Relaxed point defects in Y2Ti2O7 (Fd-3m)

Each is one defect in a periodic cell, named by the atoms that it adds and removes. Nearby atoms may have rearranged, and its site needn't be the most stable one. Unless it was free, the lattice is the bulk crystal's, which may come from another functional.

Y in place of one Ti atom (O56Ti15Y17, charge -1), loosely relaxed in r2SCAN:
88
Lattice="0 10.0945 0 -10.0945 0 0 0 0 10.0945" pbc="T T T"
Y 0 -0.001 0.001
Y -0.006 5.052 0.008
Ti -2.517 7.57 0.033
O -6.314 3.783 0.814
O -1.351 8.733 1.029
O -6.843 1.227 1.227
O -8.871 3.257 1.228
O -1.754 6.248 1.24
O -3.835 8.353 1.245
O -3.83 1.26 1.265
O -3.799 4.236 1.267
O -8.829 6.266 1.268
O -5.855 6.3 1.264
O -8.732 9.059 1.35
O -1.039 1.354 1.358
O -1.245 3.841 1.742
O -6.246 8.859 1.751
Y -5.057 2.522 2.528
Ti -0.039 2.525 2.512
Y -7.571 5.027 2.514
Ti -2.533 5.051 2.528
Y -10.079 7.554 2.548
Ti -5.051 7.571 2.521
Ti -7.573 10.06 2.515
Y -2.551 10.076 2.542
O -8.867 1.228 3.256
O -3.779 6.316 3.357
O -6.312 0.81 3.782
O -1.243 1.746 3.844
O -9.283 3.784 3.78
O -6.311 3.787 3.791
O -3.358 3.776 3.778
O -1.266 5.856 3.793
O -6.319 6.739 3.776
O -8.362 8.847 3.837
O -4.239 8.825 3.796
O -1.26 8.828 3.83
O -3.796 1.264 4.237
O -8.829 6.298 4.24
Y -0.001 0.02 5.041
Y -7.579 2.511 5.035
Ti -2.52 2.525 5.037
Ti -0.002 5.042 5.04
Ti -7.567 7.573 5.036
Ti -5.047 10.093 5.046
Y -5.047 5.052 5.054
Y -2.528 7.572 5.054
O -6.3 8.826 5.849
O -1.269 3.797 5.854
O -1.751 1.238 6.253
O -8.831 1.264 6.272
O -5.853 1.266 6.299
O -3.78 3.353 6.317
O -8.828 4.242 6.298
O -6.745 6.317 6.316
O -3.784 6.312 6.311
O -0.808 6.312 6.307
O -8.855 8.351 6.252
O -3.784 9.285 6.311
O -6.32 3.776 6.738
O -1.232 8.864 6.838
Y -10.09 2.547 7.545
Y -7.552 10.085 7.537
Ti -2.524 0.042 7.576
Ti -5.041 2.532 7.558
Ti -7.57 5.055 7.56
Y -2.521 5.061 7.576
Ti -10.06 7.578 7.564
Y -5.022 7.582 7.58
O -3.844 1.243 8.353
O -8.85 6.256 8.355
O -1.354 1.033 8.738
O -9.065 8.741 8.734
O -4.241 3.796 8.828
O -1.261 3.825 8.831
O -6.3 5.85 8.825
O -6.275 8.829 8.827
O -6.253 1.747 8.854
O -8.358 3.839 8.85
O -1.232 6.83 8.861
O -3.265 8.863 8.864
O -8.737 1.354 9.057
O -3.785 6.311 9.285
Ti -7.567 2.525 10.038
Y -2.553 2.544 10.088
Ti -5.05 5.045 10.093
Y -7.559 7.535 10.073
Y -5.053 10.09 10.091
